Relaxed structures from a DFT study of these cases:
- a regular As-As bond with added 2 H near the interface of Al2O3 on As-terminated In0.5Ga0.5As(001)
- a regular As-As bond near the interface of Al2O3 on As-terminated In0.5Ga0.5As(001)

They can include metastable forms and reference structures, such as a clean host or a free molecule. Learned potentials proposed many of the starting structures, and made any amorphous part.

A periodic cell (Al58As56Ga24H6In24O81), relaxed in r2SCAN:
249
Lattice="11.849 0 0 0 11.7451 0 -0.5169 -0.4714 31.2563" pbc="T T T"
As 0.941 0.755 0.239
As 7.937 2.078 0.227
As 4.147 4.729 0.214
As 8.129 7.755 0.267
As 10.688 4.886 0.413
H 5.255 5.759 0.375
As 0.711 6.55 0.501
As 3.49 9.382 0.647
As 9.616 9.72 0.638
In -0.018 2.792 1.563
In 5.816 8.745 1.561
Ga 2.676 11.502 1.609
Ga 8.539 0.032 1.743
In 5.744 2.976 1.688
Ga 2.652 5.752 1.915
Ga 9.033 5.975 1.871
In 11.719 8.654 1.888
As 4.134 1.339 3.02
As 10.105 1.421 3.105
As 7.418 4.448 3.116
As 4.215 7.226 3.195
As 7.278 10.204 3.216
As 1.444 4.15 3.304
As 1.424 10.172 3.314
As 10.17 7.323 3.52
In 5.688 -0.041 4.648
Ga 8.722 2.866 4.582
Ga 2.881 2.764 4.68
In 5.753 5.755 4.699
Ga 2.84 8.681 4.685
In 11.616 11.668 4.67
In 11.754 5.684 4.786
Ga 8.688 8.791 4.772
As 1.451 1.344 6.132
As 7.356 1.401 6.089
As 4.205 4.242 6.171
As 10.057 4.267 6.167
As 1.49 7.225 6.178
As 7.329 7.264 6.167
As 4.158 10.197 6.155
As 10.075 10.223 6.208
Ga 2.789 -0.104 7.628
Ga 8.706 -0.046 7.607
In 11.716 2.828 7.612
Ga 2.837 5.745 7.609
Ga 8.717 5.794 7.611
In 5.762 8.743 7.642
In 11.706 8.705 7.623
In 5.803 2.816 7.656
As 4.171 1.357 9.108
As 10.103 1.369 9.071
As 1.448 4.325 9.085
As 7.372 4.334 9.105
As 4.184 7.218 9.069
As 10.086 7.25 9.095
As 1.443 10.183 9.107
As 7.372 10.221 9.091
Ga 2.816 2.865 10.546
Ga 8.768 2.857 10.518
Ga 2.829 8.681 10.519
In -0.169 -0.091 10.571
In 5.776 -0.098 10.592
In -0.169 5.774 10.569
In 5.752 5.78 10.588
Ga 8.735 8.753 10.563
As 1.426 1.427 11.998
As 7.394 1.43 11.991
As 10.12 4.255 12.036
As 1.432 7.277 11.998
As 7.349 7.278 12.021
As 4.22 10.09 12.008
As 4.16 4.311 12.076
As 10.094 10.21 12.072
Ga 2.833 -0.107 13.308
Ga 8.712 5.757 13.397
Ga 8.739 0.014 13.496
In 5.833 2.861 13.523
Ga 2.742 5.81 13.483
In -0.106 8.754 13.52
In -0.123 2.848 13.599
In 5.813 8.703 13.619
As 4.224 1.239 14.788
As 10.132 7.133 14.826
As 1.475 10.364 14.886
As 7.367 4.415 14.998
As 4.087 7.212 15.014
As 7.469 10.275 14.986
As 10.118 1.391 15.092
As 1.469 4.357 15.057
Ga 2.917 2.685 16.25
Ga 9.015 8.757 16.272
Ga 2.817 8.894 16.325
In 5.652 -0.188 16.462
Ga 8.732 2.972 16.459
In -0.27 5.745 16.523
In 5.613 5.684 16.549
In -0.118 -0.111 16.607
H 6.086 8.786 17.033
As 7.052 7.716 17.458
As 0.785 7.969 17.516
H 8.46 0.379 17.753
As 7.346 1.411 17.767
As 1.325 1.769 17.813
As 4.596 3.557 17.766
As 10.749 9.523 17.943
As 4.13 10.089 18.08
As 9.976 4.476 18.241
H 3.065 11.169 18.16
H 1.171 7.75 18.963
Al 2.927 3.923 19.396
Al -0.133 3.625 19.79
O 1.369 4.686 19.768
O 6.841 5.88 19.826
O 9.531 11.433 19.772
Al 6.899 7.818 19.903
Al 8.603 5.689 19.965
O 6.853 9.59 20.123
Al 1.573 1.065 20.16
Al 7.418 1.724 20.202
O 4.409 0.384 20.348
O -0.054 1.868 20.258
O 8.747 7.464 20.41
O 9.095 2.273 20.538
Al 8.236 10.624 20.54
Al 10.323 0.962 20.566
O 3.785 5.128 20.552
Al 5.507 10.802 20.554
O 2.717 2.515 20.721
O 6.069 2.794 20.721
Al 4.469 1.988 20.815
O 7.025 0.137 20.915
Al 5.431 5.724 20.873
Al 2.099 5.827 21.041
O 5.412 7.5 21.056
O 1.223 -0.221 21.261
O 2.606 7.504 21.409
O 11.085 3.911 21.514
O 8.685 4.939 21.589
O 0.351 6.404 21.597
Al 9.818 8.22 21.671
O -0.343 8.889 21.862
O 9.05 9.825 21.901
Al 9.327 3.323 21.983
Al 4.111 8.302 22.006
O 4.693 10.022 21.999
O 10.473 0.62 22.325
O 6.206 5.127 22.411
Al 1.053 7.836 22.404
Al 0.641 10.377 22.386
O 4.401 2.664 22.532
Al 6.17 3.327 22.48
O 1.935 4.753 22.504
O 7.781 2.536 22.647
Al 0.129 4.983 22.585
Al 2.676 3.191 22.723
Al 7.898 5.879 22.918
O 9.266 7.132 22.996
O 1.913 9.366 23.05
Al 9.717 10.787 23.243
Al 11.396 1.785 23.323
O 1.221 2.374 23.289
O 10.104 2.966 23.628
Al 4.773 10.958 23.567
O 5.871 0.73 23.742
O 4.088 7.695 23.712
O 11.402 10.669 23.853
O 8.446 -0.018 24.014
Al 7.46 1.449 24.007
O 3.516 0.495 24.111
O 1.217 7.266 24.1
O 7.072 7.025 24.24
O 6.105 3.138 24.325
O 11.414 5.145 24.292
Al 4.612 1.928 24.426
O 8.304 4.824 24.37
O 6.11 9.98 24.361
O 9.036 9.402 24.543
O 3.188 3.281 24.612
Al 8.793 7.679 24.636
Al 2.563 8.534 24.57
Al 5.372 7.158 24.784
O 3.746 9.945 24.847
Al 9.948 4.25 24.87
O -0.056 1.371 25.013
Al 7.688 10.413 24.961
Al 6.673 4.616 25.11
Al 1.503 2.372 25.195
O 5.101 5.454 25.272
Al 0.807 6.02 25.311
Al -0.144 -0.318 25.413
Al 3.003 -0.316 25.667
O 7.883 1.636 25.8
Al 3.589 4.587 25.803
O 2.472 5.878 25.938
O 9.545 6.934 25.977
Al 5.292 9.823 25.984
O 1.345 10.722 25.958
O 0.954 3.681 26.217
O 2.436 1.287 26.272
O 4.917 1.958 26.256
O 5.309 8.064 26.314
O 2.226 8.414 26.331
O 9.849 3.418 26.423
O 10.299 0 26.485
Al 9.512 1.629 26.592
O 7.081 10.227 26.596
Al 6.539 2.31 26.747
O 6.818 4.073 26.754
O 0.29 6.666 26.892
O 4.399 11.095 26.872
Al 10.591 7.507 27.238
O 11.136 9.211 27.266
O 3.485 3.83 27.449
Al 1.128 9.528 27.353
Al 3.479 2.011 27.529
Al 2.13 6.951 27.471
Al 1.086 3.639 27.961
Al 5.193 7.592 28.048
Al 10.601 10.78 27.992
O 3.821 6.5 28.25
Al 9.676 3.684 28.272
Al 7.662 9.995 28.262
O 9.36 1.91 28.359
O 6.877 1.991 28.413
Al 6.746 4.821 28.351
O 6.578 6.556 28.433
O 8.381 8.446 28.384
O 0.434 11.096 28.392
O 1.825 2.107 28.602
Al 4.729 11.196 28.639
O 11.333 4.077 28.67
O 1.665 5.262 28.704
O 1.757 8.411 28.671
O 9.025 11.091 28.717
O 8.456 4.884 28.763
O 10.334 6.733 28.837
O 4.688 9.133 28.776
O 4.428 1.314 28.899
Al 3.599 4.866 28.973
O 6.522 11.152 29.016
Al 8.433 6.839 29.096
Al 7.982 0.787 29.197
O 5.407 4.069 29.207
O 2.949 11.01 29.165
Al 1.53 0.438 29.341
Al -0.108 5.695 29.368
Al 3.045 9.251 29.582
Al 5.653 2.327 29.689
H 9.523 9.442 30.464

A periodic cell (Al58As56Ga24H6In24O81), relaxed in r2SCAN:
249
Lattice="11.849 0 0 0 11.7451 0 -0.5169 -0.4714 31.2563" pbc="T T T"
As 0.933 0.739 0.226
As 7.945 2.075 0.238
As 4.136 4.709 0.203
As 8.122 7.742 0.261
As 10.658 4.842 0.403
H 5.245 5.733 0.39
As 0.681 6.508 0.5
As 3.477 9.357 0.635
As 9.607 9.703 0.64
In 11.81 2.76 1.565
In 5.799 8.721 1.558
Ga 2.657 11.472 1.604
Ga 8.526 0.008 1.745
In 5.726 2.943 1.684
Ga 2.632 5.717 1.907
Ga 9.013 5.941 1.861
In 11.7 8.617 1.887
As 4.115 1.305 3.011
As 10.09 1.389 3.107
As 7.396 4.418 3.11
As 4.195 7.193 3.183
As 7.262 10.175 3.21
As 1.426 4.117 3.299
As 1.405 10.137 3.305
As 10.148 7.286 3.513
Ga 8.699 2.834 4.576
In 5.666 11.668 4.642
Ga 2.86 2.726 4.673
In 5.728 5.72 4.691
Ga 2.819 8.643 4.676
In 11.596 11.625 4.666
In 11.731 5.647 4.779
Ga 8.666 8.754 4.765
As 1.433 1.298 6.121
As 7.334 1.365 6.079
As 4.137 10.155 6.144
As 4.183 4.204 6.16
As 10.035 4.229 6.158
As 1.469 7.188 6.167
As 7.305 7.226 6.155
As 10.053 10.182 6.2
Ga 8.683 -0.087 7.597
In 5.777 2.774 7.647
In 11.692 2.78 7.596
Ga 2.812 5.704 7.597
Ga 8.689 5.753 7.601
In 5.738 8.7 7.633
In 11.683 8.662 7.616
Ga 2.768 11.593 7.621
As 4.149 1.309 9.095
As 10.079 1.327 9.059
As 1.426 4.272 9.062
As 7.344 4.293 9.093
As 4.16 7.173 9.058
As 10.06 7.205 9.082
As 1.419 10.137 9.1
As 7.347 10.18 9.076
Ga 2.787 2.811 10.529
Ga 8.74 2.814 10.503
In 11.65 5.712 10.541
Ga 2.806 8.633 10.513
Ga 8.705 8.709 10.546
In 5.756 -0.141 10.585
In 11.656 -0.133 10.561
In 5.715 5.728 10.58
As 1.401 1.383 11.991
As 7.373 1.392 11.983
As 10.095 4.202 12.021
As 1.421 7.186 11.965
As 7.319 7.228 11.999
As 4.191 10.058 11.993
As 10.069 10.16 12.049
As 4.14 4.233 12.064
Ga 2.813 -0.14 13.316
Ga 8.677 5.701 13.373
Ga 8.723 -0.027 13.478
In 5.801 2.788 13.539
Ga 2.712 5.709 13.469
In -0.12 8.674 13.454
In -0.158 2.793 13.591
In 5.779 8.656 13.586
As 4.163 1.222 14.831
As 10.078 7.113 14.774
As 1.42 10.289 14.819
As 4.035 7.16 14.95
As 7.404 10.266 14.938
As 7.324 4.387 14.994
As 10.097 1.347 15.105
As 1.397 4.301 15.089
Ga 8.961 8.788 16.17
Ga 2.822 2.656 16.343
Ga 2.782 8.842 16.262
Ga 8.668 2.907 16.443
In 5.558 5.708 16.518
In 11.504 5.75 16.495
In 5.572 11.453 16.473
In -0.125 -0.185 16.59
As 7.226 7.563 17.466
As 0.734 7.949 17.485
H 8.412 0.32 17.748
H 8.247 6.462 17.724
As 1.933 0.898 17.754
As 7.295 1.348 17.773
As 4.584 3.559 17.756
As 10.671 9.48 17.88
As 4.303 9.704 18.012
H 3.26 10.804 18.246
As 9.98 4.454 18.256
H 1.098 7.72 18.938
Al 2.988 3.959 19.425
O 9.607 -0.25 19.748
O 1.391 4.676 19.758
Al -0.177 3.753 19.875
O 6.838 5.903 19.852
Al 6.917 7.853 19.894
Al 8.603 5.717 19.955
Al 1.548 1.109 20.107
O -0.033 1.977 20.064
O 6.918 9.63 20.115
Al 7.447 1.745 20.199
O 4.526 0.373 20.305
O 8.759 7.485 20.431
Al 10.373 1.05 20.523
O 9.112 2.333 20.537
Al 8.325 10.659 20.502
O 3.8 5.169 20.566
Al 5.626 10.837 20.632
O 2.741 2.517 20.67
O 6.086 2.801 20.72
Al 4.489 1.976 20.785
Al 5.443 5.77 20.9
O 7.128 0.161 20.963
Al 2.115 5.852 21.042
O 5.436 7.546 21.068
O 1.166 -0.121 21.269
O 2.624 7.532 21.405
O 11.112 3.916 21.591
O 8.703 4.967 21.594
O 0.374 6.415 21.596
Al 9.841 8.244 21.674
O -0.314 8.913 21.846
O 9.105 9.865 21.881
Al 9.32 3.346 22.017
Al 4.127 8.342 22.003
O 4.736 10.055 22.017
O 10.49 0.725 22.295
O 6.213 5.149 22.424
Al 1.075 7.87 22.388
Al 0.654 10.419 22.369
O 4.404 2.668 22.512
Al 6.171 3.346 22.471
O 1.964 4.778 22.506
Al 0.164 5.019 22.631
O 7.785 2.566 22.656
Al 2.698 3.214 22.744
Al 7.914 5.914 22.918
O 9.299 7.157 23.003
O 1.937 9.41 23.03
Al 9.732 10.849 23.217
Al 11.4 1.846 23.343
O 1.23 2.42 23.304
Al 4.792 10.986 23.585
O 5.885 0.755 23.746
O 10.094 3.007 23.673
O 4.1 7.728 23.708
O 11.411 10.729 23.823
O 8.468 0.022 24.013
Al 7.47 1.481 24.016
O 3.529 0.521 24.117
O 1.227 7.309 24.088
O 7.088 7.077 24.221
O 6.104 3.16 24.32
O 11.432 5.184 24.321
Al 4.628 1.95 24.434
O 8.304 4.864 24.382
O 6.133 10.014 24.372
O 9.059 9.438 24.531
O 3.21 3.305 24.616
Al 8.81 7.716 24.632
Al 2.58 8.574 24.562
Al 5.391 7.192 24.776
O 3.766 9.973 24.85
Al 9.949 4.302 24.901
O -0.043 1.403 25.022
Al 7.716 10.447 24.964
Al 6.673 4.633 25.109
Al 1.517 2.393 25.211
O 5.112 5.489 25.268
Al 0.815 6.087 25.32
Al -0.137 -0.289 25.403
Al 3.017 -0.293 25.672
O 7.894 1.665 25.808
Al 3.599 4.619 25.807
O 2.475 5.905 25.936
O 1.354 10.741 25.937
O 9.563 6.961 25.971
Al 5.319 9.85 25.993
O 0.972 3.691 26.236
O 2.452 1.305 26.282
O 4.934 1.973 26.261
O 5.326 8.092 26.312
O 2.238 8.438 26.322
O 9.854 3.456 26.446
O 10.309 0.03 26.483
Al 9.526 1.663 26.598
O 7.11 10.252 26.6
Al 6.551 2.329 26.763
O 6.818 4.093 26.754
O 0.298 6.708 26.904
O 4.415 11.116 26.877
Al 10.588 7.543 27.249
O 11.146 9.243 27.266
Al 1.139 9.553 27.343
O 3.507 3.856 27.449
Al 3.496 2.036 27.537
Al 2.145 6.98 27.476
Al 1.101 3.657 27.975
Al 5.207 7.616 28.045
Al 10.622 10.816 27.993
O 3.835 6.524 28.247
Al 9.691 3.704 28.3
Al 6.757 4.845 28.349
Al 7.689 10.013 28.265
O 9.378 1.928 28.369
O 6.896 2.018 28.427
O 6.591 6.58 28.424
O 8.409 8.46 28.374
O 0.462 11.126 28.374
O 1.849 2.131 28.616
Al 4.749 11.218 28.644
O 11.351 4.1 28.683
O 1.682 5.291 28.7
O 1.772 8.441 28.662
O 9.047 11.11 28.725
O 8.464 4.908 28.763
O 10.345 6.753 28.841
O 4.704 9.156 28.776
O 4.451 1.337 28.901
Al 3.616 4.889 28.975
O 6.544 11.168 29.014
Al 8.443 6.855 29.1
Al 7.999 0.803 29.207
O 5.423 4.095 29.213
O 2.972 11.034 29.178
Al 1.55 0.457 29.347
Al -0.087 5.724 29.358
Al 3.061 9.272 29.583
Al 5.667 2.353 29.702
H 9.519 9.429 30.468

A periodic cell (Al58As56Ga24H6In24O81, charge +1, net moment 1 μB), relaxed in r2SCAN:
249
Lattice="11.849 0 0 0 11.7451 0 -0.5169 -0.4714 31.2563" pbc="T T T"
As 0.936 0.728 0.234
As 4.133 4.7 0.205
As 7.947 2.061 0.256
As 8.126 7.742 0.263
As 10.656 4.823 0.409
H 5.244 5.721 0.4
As 0.678 6.493 0.51
As 3.48 9.344 0.631
As 9.614 9.698 0.648
In 11.813 2.746 1.577
In 5.802 8.717 1.565
Ga 2.66 11.455 1.61
In 5.729 2.929 1.698
Ga 8.533 -0.005 1.764
Ga 2.633 5.702 1.919
Ga 9.015 5.929 1.864
In 11.702 8.603 1.897
As 4.118 1.288 3.024
As 10.099 1.374 3.127
As 7.401 4.405 3.122
As 4.2 7.181 3.194
As 7.269 10.157 3.227
As 1.431 4.1 3.314
As 1.412 10.12 3.316
As 10.15 7.27 3.522
Ga 8.707 2.82 4.59
Ga 2.867 2.708 4.688
In 5.734 5.706 4.703
Ga 2.827 8.628 4.689
In 11.607 11.606 4.682
In 5.674 11.654 4.654
In 11.736 5.634 4.79
Ga 8.673 8.733 4.782
As 1.448 1.274 6.144
As 7.346 1.345 6.097
As 4.196 4.183 6.179
As 10.046 4.213 6.177
As 1.478 7.168 6.184
As 7.317 7.202 6.179
As 4.148 10.139 6.163
As 10.066 10.159 6.219
Ga 8.696 -0.108 7.611
In 11.704 2.76 7.606
Ga 2.824 5.682 7.611
Ga 8.703 5.73 7.624
In 11.696 8.64 7.635
In 5.749 8.682 7.645
Ga 2.785 11.571 7.646
In 5.792 2.753 7.664
As 4.173 1.287 9.129
As 10.094 1.306 9.077
As 1.443 4.244 9.081
As 7.362 4.263 9.125
As 4.174 7.153 9.075
As 10.078 7.18 9.114
As 1.44 10.103 9.129
As 7.364 10.153 9.096
Ga 8.761 2.782 10.53
Ga 2.824 8.595 10.545
In -0.174 -0.156 10.566
Ga 2.809 2.794 10.552
In 5.735 5.714 10.592
In 11.671 5.678 10.561
Ga 8.719 8.685 10.567
In 5.781 11.571 10.61
As 7.407 1.349 12.023
As 1.422 1.353 12.007
As 1.448 7.132 12.009
As 7.331 7.207 12.032
As 4.216 10.018 12.029
As 4.153 4.239 12.095
As 10.117 4.173 12.057
As 10.094 10.14 12.068
Ga 2.828 -0.175 13.323
Ga 8.698 5.683 13.39
Ga 8.763 -0.068 13.521
In 5.822 2.783 13.52
In -0.111 8.631 13.45
In -0.117 2.767 13.609
Ga 2.741 5.688 13.553
In 5.789 8.614 13.637
As 4.198 1.201 14.812
As 10.112 7.074 14.802
As 1.455 10.216 14.823
As 7.363 4.335 15.002
As 7.468 10.195 14.981
As 4.066 7.127 15.078
As 10.162 1.321 15.15
As 1.446 4.214 15.172
Ga 8.988 8.671 16.265
Ga 2.84 2.489 16.403
Ga 2.787 8.848 16.371
In 5.647 11.475 16.426
Ga 8.731 2.904 16.457
In 11.559 5.727 16.503
In 5.638 5.602 16.569
In -0.115 11.43 16.573
H 6.015 8.708 17.095
As 7.039 7.656 17.459
As 0.754 7.917 17.561
H 8.439 0.321 17.746
As 2.041 0.621 17.814
As 7.335 1.359 17.751
As 4.56 3.465 17.854
As 10.682 9.428 17.958
As 4.133 10.08 18.082
As 9.928 4.534 18.242
H 1.114 7.668 19.01
H 3.895 0.282 19.443
Al 2.91 4.041 19.394
O 1.327 4.745 19.736
O 9.556 -0.204 19.758
O -0.079 2.02 19.942
Al -0.241 3.813 19.866
O 6.835 5.908 19.866
Al 6.921 7.837 19.889
Al 8.595 5.714 19.998
Al 1.475 1.151 20.097
O 6.926 9.612 20.089
O 4.518 0.511 20.181
Al 7.459 1.755 20.167
O 8.75 7.49 20.421
Al 10.356 1.086 20.514
O 9.098 2.365 20.543
O 3.764 5.218 20.532
Al 8.286 10.681 20.504
Al 5.583 10.78 20.491
Al 4.473 2.233 20.607
O 2.67 2.547 20.552
O 6.143 2.842 20.697
O 7.021 0.164 20.878
Al 5.418 5.802 20.901
Al 2.076 5.898 21.041
O 5.408 7.579 21.048
O 1.12 -0.056 21.282
O 2.589 7.574 21.388
O 11.11 3.91 21.599
O 8.703 4.979 21.625
O 0.339 6.442 21.61
Al 9.821 8.269 21.666
O -0.338 8.952 21.836
O 9.077 9.893 21.875
O 4.684 10.133 21.94
Al 9.305 3.352 22.045
Al 4.095 8.386 21.98
O 10.486 0.781 22.285
O 4.37 2.762 22.387
O 6.195 5.174 22.416
Al 1.045 7.91 22.384
Al 0.627 10.458 22.368
Al 6.158 3.363 22.462
O 1.952 4.818 22.497
Al 0.147 5.036 22.64
O 7.773 2.584 22.673
Al 2.701 3.276 22.801
Al 7.894 5.936 22.934
O 9.282 7.184 22.996
O 1.92 9.451 23.009
Al 9.708 10.859 23.224
O 1.222 2.474 23.315
Al 11.393 1.886 23.351
Al 4.778 11.029 23.553
O 5.862 0.799 23.716
O 10.085 3.043 23.695
O 4.089 7.77 23.681
O 11.387 10.757 23.817
O 8.444 0.047 24
Al 7.451 1.506 24.027
O 3.515 0.562 24.103
O 1.208 7.359 24.081
O 7.074 7.117 24.207
O 6.06 3.187 24.303
O 11.421 5.215 24.328
O 6.114 10.054 24.339
O 8.276 4.887 24.397
Al 4.624 1.965 24.473
O 9.046 9.467 24.518
O 3.23 3.33 24.613
Al 8.801 7.743 24.628
Al 2.564 8.615 24.552
Al 5.374 7.218 24.757
O 3.752 10.011 24.817
Al 9.931 4.342 24.924
Al 7.696 10.467 24.95
O -0.042 1.413 25.013
Al 6.646 4.641 25.119
Al 1.5 2.404 25.224
O 5.097 5.519 25.261
Al 0.792 6.146 25.315
Al -0.153 -0.273 25.403
Al 3.005 -0.269 25.662
O 7.872 1.684 25.815
Al 3.587 4.652 25.816
O 2.449 5.925 25.921
O 1.345 10.759 25.92
O 9.566 6.981 25.956
Al 5.301 9.874 25.97
O 0.965 3.695 26.248
O 2.455 1.327 26.281
O 4.936 1.979 26.276
O 5.306 8.117 26.29
O 2.239 8.463 26.312
O 10.296 0.058 26.48
O 9.835 3.479 26.46
Al 9.508 1.688 26.61
O 7.093 10.257 26.579
Al 6.543 2.341 26.799
O 6.791 4.105 26.762
O 0.285 6.748 26.903
O 4.399 11.129 26.864
Al 10.566 7.575 27.257
O 11.138 9.273 27.257
Al 1.133 9.575 27.339
O 3.505 3.875 27.446
Al 2.132 7.002 27.473
Al 3.485 2.055 27.552
Al 1.089 3.672 27.985
Al 5.194 7.635 28.028
Al 10.618 10.842 27.993
O 3.825 6.539 28.229
Al 7.688 10.021 28.246
Al 9.679 3.719 28.324
O 8.424 8.469 28.343
O 9.368 1.941 28.379
Al 6.743 4.869 28.356
O 6.581 6.606 28.413
O 0.461 11.153 28.362
O 6.893 2.04 28.459
O 1.847 2.147 28.621
Al 4.743 11.227 28.636
O 11.343 4.116 28.691
O 1.673 5.311 28.696
O 1.766 8.462 28.655
O 9.039 11.12 28.719
O 8.451 4.929 28.766
O 10.34 6.768 28.845
O 4.696 9.173 28.764
O 4.449 1.35 28.903
Al 3.608 4.909 28.978
O 6.54 11.178 28.994
Al 8.438 6.873 29.101
Al 7.987 0.805 29.222
O 5.411 4.115 29.219
O 2.969 11.048 29.177
Al 1.548 0.469 29.355
Al -0.092 5.742 29.366
Al 3.057 9.285 29.582
Al 5.651 2.372 29.726
H 9.525 9.433 30.476
